Relaxed structures from a DFT study of one added water molecule (whole or as two hydroxyls) in amorphous In-Ga-Zn oxide (In:Ga:Zn = 5:1:6)

They can include metastable forms and reference structures, such as a clean host or a free molecule. Learned potentials proposed many of the starting structures, and made any amorphous part.

A periodic cell (Ga6H2In30O91Zn36), relaxed in r2SCAN:
165
Lattice="12.7649 0 0 0 12.7649 0 0 0 12.7649" pbc="T T T"
Zn 3.438 10.059 0.038
O 2.928 4.019 0.063
Zn 3.267 6.57 0.094
O 7.416 10.134 0.084
Zn 7.367 8.149 0.155
Ga 1.903 12.742 0.306
O 5.73 2.711 0.382
O 8.687 6.772 0.47
Zn 10.367 7.723 0.502
O 9.31 12.496 0.453
Zn 5.991 4.598 0.723
O 5.101 6.344 0.721
Zn 9.015 2.326 0.827
O 9.628 4.233 1.004
O 0.036 4.678 0.982
O 11.044 1.938 1.14
O 5.908 12.382 1.075
Ga 11.343 3.733 1.547
O 10.128 9.447 1.563
Zn 1.979 4.182 1.719
Zn 6.188 1.415 1.752
O 2.191 6.243 1.812
O 4.122 9.905 1.79
In 6.144 10.484 1.828
In 0.213 6.9 1.911
O 0.612 9.125 1.859
O 11.844 12.195 1.87
O 6.859 8.461 2.073
O 2.068 12.469 2.079
O 8.042 1.595 2.306
O 10.908 6.596 2.319
Ga 5.852 6.936 2.3
In 8.939 5.752 2.361
Zn 8.752 12.492 2.403
O 6.889 5.368 2.463
In 11.848 10.366 2.761
Zn 8.681 9.149 2.958
In 2.536 10.484 3.037
In 11.706 1.114 3.114
O 2.502 3.005 3.114
O 7.759 10.942 3.218
O 5.133 1.455 3.275
O 11.628 3.293 3.32
In 3.119 0.93 3.379
H 5.269 3.675 3.372
Zn 2.954 6.884 3.426
O 4.868 7.031 3.778
O 8.917 4.174 3.928
O 9.822 0.506 4
O 8.761 7.445 3.972
Zn 8.589 2.13 4.092
O 0.288 7.196 4.109
O 0.717 10.608 4.161
O 3.707 11.729 4.16
O 5.354 3.924 4.303
In 10.894 7.403 4.293
O 2.777 8.684 4.302
O 10.831 9.527 4.325
Zn 7.092 4.87 4.466
O 0.386 1.002 4.58
Ga 10.583 3.953 4.697
O 2.599 5.628 4.961
Zn 0.954 8.806 4.987
In 3.05 3.518 5.109
O 11.333 5.509 5.204
Zn 7.286 11.135 5.172
In 5.619 1.845 5.252
In 4.602 8.398 5.307
O 3.479 1.433 5.436
Zn 0.62 5.528 5.39
Zn 0.629 12.072 5.444
O 7.582 2.349 5.74
H 3.209 6.04 5.664
O 6.561 9.156 5.74
Zn 9.9 12.636 5.821
O 10.628 2.61 5.929
O 6.165 12.531 5.942
Zn 12.591 2.139 6.027
O 1.132 3.605 6.03
O 7.337 5.846 6.13
In 8.168 7.771 6.105
In 4.073 12.127 6.132
O 8.939 10.864 6.235
O 10.276 7.906 6.401
In 11.022 9.924 6.432
O 11.666 11.966 6.4
O 4.309 6.69 6.556
O 4.676 3.458 6.665
Zn 5.609 5.182 6.802
O 0.389 9.139 6.85
O 4.122 9.968 6.758
O 1.989 11.899 6.825
Zn 11.145 6.293 7.039
O 0.28 5.831 7.359
In 7.964 1.722 7.668
O 9.443 0.262 7.812
Zn 10.551 3.274 7.788
In 5.96 9.506 7.814
In 2.244 9.919 7.767
O 9.982 5.14 7.914
O 4.137 0.423 8.072
O 12.251 2.441 8.123
In 1.005 3.954 8.138
Zn 0.372 7.579 8.13
O 8.014 8.836 8.18
Zn 11.464 12.462 8.326
Zn 8.104 4.943 8.37
In 8.674 11.057 8.407
Ga 2.256 0.078 8.467
In 4.178 2.622 8.5
O 10.748 10.505 8.539
O 2.926 4.632 8.634
In 3.772 6.592 8.553
O 6.216 5.071 8.668
O 2.178 7.985 8.697
O 2.104 1.905 8.878
O 6.314 1.923 8.883
O 8.922 3.074 8.916
O 6.568 11.131 8.93
O 4.995 8.226 9.027
Zn 5.652 0.039 9.182
O 11.597 7.397 9.294
O 2.696 11.196 9.341
O 0.38 12.563 9.287
Zn 10.377 5.983 9.654
Zn 8.319 8.146 9.974
O 8.462 6.206 10.053
In 11.245 9.291 10.118
In 0.263 1.758 10.189
O 0.708 3.85 10.379
In 6.272 6.081 10.494
Zn 1.177 11.235 10.511
Zn 9.928 2.791 10.59
O 4.396 2.992 10.579
O 4.206 6.152 10.629
Zn 1.829 7.905 10.628
O 0.523 9.353 10.559
O 8.653 11.339 10.593
O 11.06 1.273 10.779
In 2.82 4.495 10.788
Zn 4.717 8.655 10.864
In 6.48 2.655 11.006
Zn 6.822 10.554 10.973
O 6.255 0.408 11.079
O 10.652 4.681 11.112
O 6.631 8.115 11.135
O 9.674 8.685 11.322
Zn 8.273 0.227 11.535
O 1.649 6.193 11.456
O 4.905 10.668 11.55
O 8.438 2.141 11.726
In 12.573 5.329 11.725
O 7.032 4.614 11.766
O 11.498 10.854 11.933
Zn 8.911 5.228 12.006
O 3.161 8.37 11.973
O 0.631 0.888 12.168
Ga 5.059 12.39 12.24
O 3.505 0.582 12.366
O 1.756 11 12.402
Zn 3.892 2.436 12.541
In 9.46 10.485 12.537
In 11.411 0.237 12.639
O 12.195 7.414 12.675
In 0.213 9.507 12.658

A periodic cell (Ga6H2In30O91Zn36), relaxed in HSE06:
165
Lattice="12.7649 0 0 0 12.7649 0 0 0 12.7649" pbc="T T T"
O 2.903 3.994 0.045
Zn 3.425 10.049 0.031
Zn 3.246 6.573 0.105
Zn 7.384 8.148 0.134
O 7.427 10.134 0.068
Ga 1.91 12.733 0.31
O 5.724 2.701 0.372
O 9.323 12.488 0.446
O 8.702 6.776 0.477
Zn 10.38 7.729 0.519
Zn 5.988 4.59 0.721
O 5.073 6.32 0.734
Zn 9.023 2.323 0.826
O 9.633 4.23 1.01
O 0.031 4.663 0.997
O 5.898 12.378 1.073
O 11.047 1.932 1.155
Ga 11.339 3.724 1.558
O 10.121 9.459 1.558
Zn 6.194 1.407 1.749
Zn 1.992 4.179 1.72
O 2.172 6.246 1.821
O 0.559 9.106 1.845
O 4.121 9.941 1.784
In 6.144 10.482 1.798
In 0.204 6.903 1.913
O 11.836 12.201 1.891
O 6.833 8.46 2.037
O 2.111 12.496 2.08
O 8.046 1.589 2.301
O 10.908 6.59 2.327
Ga 5.839 6.935 2.289
O 6.898 5.386 2.447
In 8.944 5.75 2.355
Zn 8.751 12.489 2.401
In 11.862 10.373 2.759
Zn 8.648 9.138 2.91
In 11.684 1.113 3.13
O 2.512 3.012 3.133
In 2.583 10.523 3.062
O 7.737 10.933 3.201
O 5.151 1.511 3.279
O 11.606 3.287 3.327
In 3.155 0.957 3.375
H 5.263 3.574 3.419
Zn 2.943 6.893 3.437
O 4.862 7.054 3.767
O 8.908 4.178 3.925
O 9.812 0.503 4.007
O 8.769 7.467 3.953
Zn 8.583 2.131 4.094
O 0.289 7.191 4.103
O 0.753 10.63 4.126
O 3.731 11.772 4.167
O 5.351 3.919 4.316
In 10.893 7.407 4.285
O 2.791 8.706 4.303
O 10.919 9.514 4.34
Zn 7.072 4.893 4.437
O 0.342 0.999 4.597
Ga 10.571 3.972 4.695
O 2.607 5.629 4.968
Zn 0.946 8.825 4.951
In 3.06 3.524 5.121
O 11.321 5.526 5.2
Zn 7.267 11.124 5.165
In 5.622 1.841 5.273
In 4.593 8.379 5.322
O 3.497 1.447 5.431
Zn 0.62 5.536 5.397
Zn 0.624 12.068 5.441
H 3.209 6.036 5.669
O 7.583 2.305 5.755
O 6.541 9.144 5.75
Zn 9.896 12.607 5.821
O 10.635 2.64 5.93
O 6.143 12.524 5.931
Zn 12.597 2.174 6.021
O 1.154 3.618 6.044
O 7.3 5.885 6.078
In 8.155 7.777 6.079
In 4.068 12.132 6.14
O 8.93 10.846 6.226
O 10.248 7.911 6.38
In 11.017 9.906 6.434
O 11.66 11.932 6.397
O 4.298 6.689 6.573
O 4.673 3.458 6.691
Zn 5.62 5.188 6.823
O 0.409 9.149 6.832
O 4.118 9.968 6.756
O 1.994 11.904 6.825
Zn 11.124 6.305 7.035
O 0.268 5.834 7.358
In 7.978 1.719 7.681
O 9.422 0.241 7.807
Zn 10.569 3.288 7.783
In 5.955 9.5 7.816
In 2.249 9.92 7.758
O 9.995 5.146 7.94
O 4.133 0.419 8.078
O 12.273 2.473 8.135
In 1.007 3.974 8.145
Zn 0.38 7.588 8.106
O 8.002 8.836 8.18
Zn 11.468 12.423 8.316
Zn 8.141 4.92 8.44
In 8.668 11.041 8.393
Ga 2.251 0.072 8.471
In 4.168 2.606 8.503
O 10.735 10.489 8.533
O 2.914 4.646 8.643
In 3.754 6.609 8.558
O 6.26 5.089 8.67
O 2.17 7.997 8.706
O 2.112 1.89 8.896
O 6.331 1.916 8.89
O 8.951 3.055 8.915
O 6.572 11.127 8.908
O 4.972 8.243 9.02
Zn 5.663 0.038 9.171
O 11.57 7.43 9.231
O 2.663 11.188 9.335
O 0.369 12.571 9.288
Zn 10.407 5.991 9.675
Zn 8.312 8.131 9.968
O 8.485 6.197 10.089
In 11.239 9.284 10.106
In 0.268 1.759 10.19
O 0.723 3.841 10.389
In 6.268 6.06 10.497
Zn 1.157 11.233 10.52
Zn 9.94 2.796 10.605
O 4.41 3.001 10.563
O 4.211 6.144 10.606
Zn 1.819 7.908 10.637
O 0.498 9.347 10.578
O 8.652 11.342 10.577
O 11.082 1.296 10.814
In 2.827 4.5 10.784
Zn 4.728 8.649 10.865
In 6.478 2.641 11.015
Zn 6.823 10.59 10.967
O 6.258 0.393 11.079
O 10.679 4.692 11.127
O 6.627 8.078 11.127
O 9.677 8.701 11.308
Zn 8.291 0.229 11.53
O 1.648 6.185 11.453
O 4.912 10.665 11.561
O 8.435 2.143 11.723
O 7.027 4.603 11.76
In 12.599 5.293 11.754
O 11.495 10.861 11.942
Zn 8.912 5.239 12.006
O 3.167 8.361 11.968
O 0.637 0.863 12.164
Ga 5.057 12.39 12.238
O 3.504 0.572 12.355
O 1.74 10.99 12.418
Zn 3.892 2.429 12.514
In 9.465 10.489 12.523
In 11.423 0.24 12.654
O 12.197 7.396 12.676
In 0.186 9.507 12.66

A periodic cell (Ga6H2In30O91Zn36), relaxed in r2SCAN:
165
Lattice="12.7649 0 0 0 12.7649 0 0 0 12.7649" pbc="T T T"
Zn 3.173 6.621 0.131
O 2.933 4.357 0.239
Zn 7.175 8.35 0.294
O 7.303 10.399 0.387
Ga 1.898 12.693 0.353
O 8.515 6.931 0.506
Zn 10.248 7.828 0.488
O 9.298 12.568 0.516
O 5.655 2.934 0.601
Zn 5.908 4.877 0.584
Zn 3.721 2.701 0.739
O 5.094 6.642 0.65
O 12.621 4.946 0.827
H 0.811 2.066 0.889
Zn 8.98 2.42 0.854
O 9.515 4.372 0.979
O 10.97 2.083 1.09
Ga 11.267 3.893 1.469
O 10.079 9.551 1.605
O 2.078 6.612 1.716
O 4.083 9.783 1.654
O 5.474 12.763 1.724
O 0.897 2.436 1.807
Zn 1.674 4.543 1.753
In 0.089 7.092 1.819
O 0.56 9.283 1.83
O 11.823 12.327 1.958
In 5.966 10.609 2.1
O 2.154 12.169 2.092
Zn 6.238 1.998 2.154
H 1.814 2.194 2.196
O 8.088 1.6 2.32
O 10.811 6.727 2.266
O 6.727 8.556 2.264
O 6.766 5.447 2.421
In 8.835 5.856 2.369
Ga 5.711 7.027 2.351
Zn 8.772 12.537 2.478
O 3.251 2.329 2.686
In 11.832 10.484 2.823
Zn 8.611 9.204 2.933
In 3.761 0.315 3.039
In 2.501 10.195 2.96
In 11.708 1.309 3.097
O 11.564 3.452 3.255
O 7.74 11.003 3.302
Zn 2.788 6.655 3.535
O 2.057 4.805 3.776
O 4.73 6.809 3.834
O 6.267 2.804 3.937
O 8.853 4.221 3.923
O 0.257 7.22 4.044
O 8.741 7.487 3.97
O 4.184 11.202 4.024
O 9.774 0.624 4.106
Zn 8.424 2.205 4.205
Zn 6.888 4.648 4.224
O 0.777 10.588 4.202
In 10.881 7.437 4.277
O 2.707 8.528 4.342
O 10.871 9.554 4.376
O 0.328 1.072 4.63
In 2.852 3.029 4.736
Ga 10.511 3.989 4.659
O 3.808 1.078 5.022
Zn 0.877 8.774 5.022
Zn 0.6 5.282 5.095
O 11.346 5.518 5.116
Zn 7.354 11.043 5.237
In 4.546 8.303 5.312
Zn 0.589 12.104 5.396
In 5.762 1.787 5.676
O 6.523 9.03 5.805
O 10.627 2.686 5.92
O 7.111 5.725 5.882
O 6.239 12.488 5.925
Zn 9.92 12.621 5.865
O 1.231 3.465 5.993
Zn 12.521 2.124 6.114
In 8.128 7.64 6.06
In 4.173 11.931 6.051
O 7.686 2.53 6.29
O 4.445 3.367 6.324
O 8.948 10.86 6.321
O 10.232 7.834 6.411
O 11.677 11.908 6.447
Zn 5.272 5.175 6.504
O 4.048 6.637 6.486
In 10.953 9.878 6.49
O 2.063 11.907 6.7
O 4.118 9.854 6.847
O 0.331 9.085 6.897
Zn 11.168 6.171 6.966
O 0.327 5.76 7.188
Zn 7.882 4.413 7.282
O 9.689 5.163 7.6
In 2.16 9.943 7.718
Zn 10.518 3.306 7.777
O 4.197 0.491 7.925
In 5.957 9.375 7.922
O 9.522 0.132 7.955
In 8.069 1.554 8.111
O 12.247 2.534 8.122
In 1.084 3.924 8.082
Zn 0.378 7.451 8.092
O 6.115 4.554 8.229
O 8.033 8.854 8.242
Ga 2.326 0.136 8.345
Zn 11.456 12.325 8.401
In 4.277 2.749 8.471
In 3.649 6.566 8.498
In 8.622 10.975 8.538
O 2.962 4.598 8.643
O 10.719 10.373 8.62
O 2.167 8.021 8.686
O 2.134 1.927 8.808
O 5.384 7.693 8.944
O 9.047 3.099 9.002
O 6.443 11.107 8.952
O 6.286 1.778 9.065
O 2.705 11.255 9.239
O 0.389 12.615 9.25
Zn 5.507 12.74 9.32
Zn 10.02 5.803 9.409
O 11.628 7.069 9.369
In 6.348 5.709 9.91
O 8.32 6.343 10.12
Zn 8.162 8.25 10.106
In 11.209 9.006 10.092
In 0.262 1.783 10.183
O 0.729 3.853 10.387
Zn 1.179 11.267 10.416
O 4.372 3.038 10.545
O 0.441 9.412 10.499
O 4.345 6.014 10.558
Zn 1.764 8 10.618
Zn 9.935 2.876 10.724
O 8.464 11.394 10.692
O 11.082 1.353 10.829
In 2.821 4.429 10.882
Zn 4.859 7.932 10.958
O 10.532 4.803 11.051
In 6.325 2.656 11.231
O 6.597 8.617 11.228
Zn 6.597 10.641 11.191
O 1.626 6.227 11.303
O 6.221 0.541 11.416
O 9.621 8.769 11.368
In 12.463 5.527 11.493
Zn 8.217 0.304 11.653
O 6.922 4.669 11.66
O 8.39 2.225 11.772
O 3.221 8.355 11.814
O 4.806 11.146 11.775
Zn 8.775 5.396 11.996
O 11.417 11.004 11.99
O 0.631 0.96 12.296
O 1.763 11.035 12.281
O 12.095 7.628 12.576
In 0.114 9.688 12.628
Zn 3.506 10.048 12.611
In 9.371 10.572 12.567
Ga 4.988 12.738 12.638
In 11.366 0.314 12.684
O 3.422 0.916 12.743

A periodic cell (Ga6H2In30O91Zn36), relaxed in HSE06:
165
Lattice="12.7649 0 0 0 12.7649 0 0 0 12.7649" pbc="T T T"
Zn 3.167 6.611 0.137
O 2.926 4.352 0.229
Zn 7.201 8.342 0.282
Ga 1.902 12.675 0.345
O 7.351 10.392 0.379
O 8.544 6.93 0.496
Zn 10.274 7.831 0.477
O 9.307 12.566 0.503
O 5.644 2.931 0.6
Zn 5.912 4.872 0.582
Zn 3.71 2.694 0.742
O 5.08 6.623 0.669
Zn 8.989 2.419 0.842
H 0.821 2.053 0.902
O 12.624 4.918 0.867
O 9.535 4.368 0.982
O 10.969 2.075 1.133
Ga 11.268 3.877 1.511
O 10.092 9.553 1.581
O 2.067 6.596 1.723
O 4.088 9.813 1.678
O 5.456 12.761 1.732
O 0.913 2.442 1.807
Zn 1.689 4.534 1.774
In 0.094 7.103 1.829
O 0.545 9.281 1.812
In 5.987 10.61 2.032
O 11.77 12.33 2.006
Zn 6.227 1.982 2.149
O 2.165 12.17 2.083
H 1.807 2.186 2.203
O 6.721 8.557 2.231
O 8.078 1.595 2.291
In 8.852 5.856 2.347
O 10.825 6.717 2.269
Ga 5.717 7.028 2.35
O 6.786 5.46 2.412
Zn 8.772 12.54 2.462
O 3.267 2.331 2.699
In 11.846 10.477 2.812
Zn 8.604 9.212 2.877
In 2.52 10.216 2.986
In 3.746 0.32 3.052
In 11.668 1.299 3.142
O 11.566 3.441 3.287
O 7.719 11.002 3.28
Zn 2.797 6.662 3.532
O 2.078 4.807 3.805
O 4.739 6.836 3.833
O 6.293 2.788 3.942
O 8.874 4.226 3.913
O 8.746 7.492 3.914
O 0.252 7.221 4.037
O 9.74 0.641 4.117
O 4.123 11.24 4.061
Zn 8.417 2.217 4.167
Zn 6.907 4.64 4.199
O 0.783 10.596 4.178
In 10.882 7.433 4.264
O 2.713 8.536 4.348
O 10.912 9.539 4.367
O 0.294 1.054 4.644
In 2.871 3.037 4.748
Ga 10.517 4.007 4.681
O 3.818 1.105 5.026
Zn 0.867 8.787 4.998
Zn 0.606 5.287 5.122
O 11.339 5.54 5.138
Zn 7.342 11.074 5.215
In 4.53 8.292 5.337
Zn 0.579 12.086 5.403
In 5.771 1.795 5.679
O 7.109 5.723 5.849
O 6.51 8.994 5.82
O 10.642 2.697 5.926
O 6.213 12.499 5.915
Zn 9.902 12.634 5.878
O 1.261 3.448 6.006
In 8.101 7.619 5.96
Zn 12.534 2.142 6.117
In 4.156 11.953 6.062
O 7.676 2.537 6.311
O 8.927 10.877 6.306
O 4.462 3.357 6.352
O 10.168 7.852 6.362
O 11.653 11.891 6.435
Zn 5.284 5.172 6.532
O 4.057 6.631 6.507
In 10.906 9.881 6.467
O 2.058 11.909 6.711
O 0.355 9.103 6.88
O 4.129 9.861 6.852
Zn 11.148 6.226 6.995
O 0.339 5.743 7.177
Zn 7.894 4.429 7.263
O 9.696 5.151 7.6
In 2.176 9.938 7.71
Zn 10.537 3.314 7.778
O 4.178 0.483 7.937
In 5.971 9.371 7.927
O 9.488 0.136 7.965
Zn 0.423 7.454 8.03
In 8.07 1.585 8.126
O 12.269 2.556 8.14
In 1.094 3.926 8.085
O 6.16 4.596 8.234
O 8.032 8.907 8.289
Ga 2.308 0.122 8.358
Zn 11.45 12.302 8.383
In 4.247 2.718 8.476
In 3.655 6.564 8.509
In 8.607 10.988 8.538
O 2.962 4.597 8.65
O 10.704 10.38 8.589
O 2.181 8.02 8.691
O 2.134 1.91 8.822
O 6.43 11.109 8.95
O 9.081 3.088 9.015
O 5.37 7.71 8.95
O 6.284 1.781 9.062
O 11.543 7.123 9.15
O 2.664 11.239 9.242
O 0.369 12.621 9.258
Zn 5.516 12.745 9.303
Zn 10.006 5.795 9.413
In 6.355 5.711 9.922
In 11.195 8.978 10.007
O 8.316 6.349 10.139
Zn 8.162 8.258 10.123
In 0.264 1.778 10.192
O 0.757 3.822 10.418
Zn 1.136 11.247 10.417
O 4.382 3.047 10.53
O 4.355 6.013 10.549
O 0.398 9.384 10.501
Zn 1.749 7.989 10.62
Zn 9.94 2.873 10.736
O 8.462 11.395 10.688
O 11.109 1.381 10.882
In 2.836 4.426 10.88
Zn 4.847 7.939 10.949
O 10.567 4.822 11.05
In 6.317 2.652 11.236
O 6.589 8.613 11.238
Zn 6.605 10.636 11.194
O 1.611 6.206 11.279
O 9.668 8.785 11.347
O 6.208 0.544 11.424
In 12.504 5.43 11.567
Zn 8.205 0.3 11.667
O 6.922 4.658 11.656
O 8.379 2.225 11.767
O 3.209 8.343 11.819
O 4.83 11.123 11.843
Zn 8.781 5.394 11.991
O 11.444 11.039 12.026
O 0.635 0.956 12.322
O 1.745 11.017 12.279
In 9.406 10.584 12.538
O 12.121 7.597 12.586
In 0.088 9.669 12.616
Zn 3.486 10.035 12.628
Ga 4.98 12.742 12.644
In 11.38 0.326 12.72
O 3.415 0.909 12.73
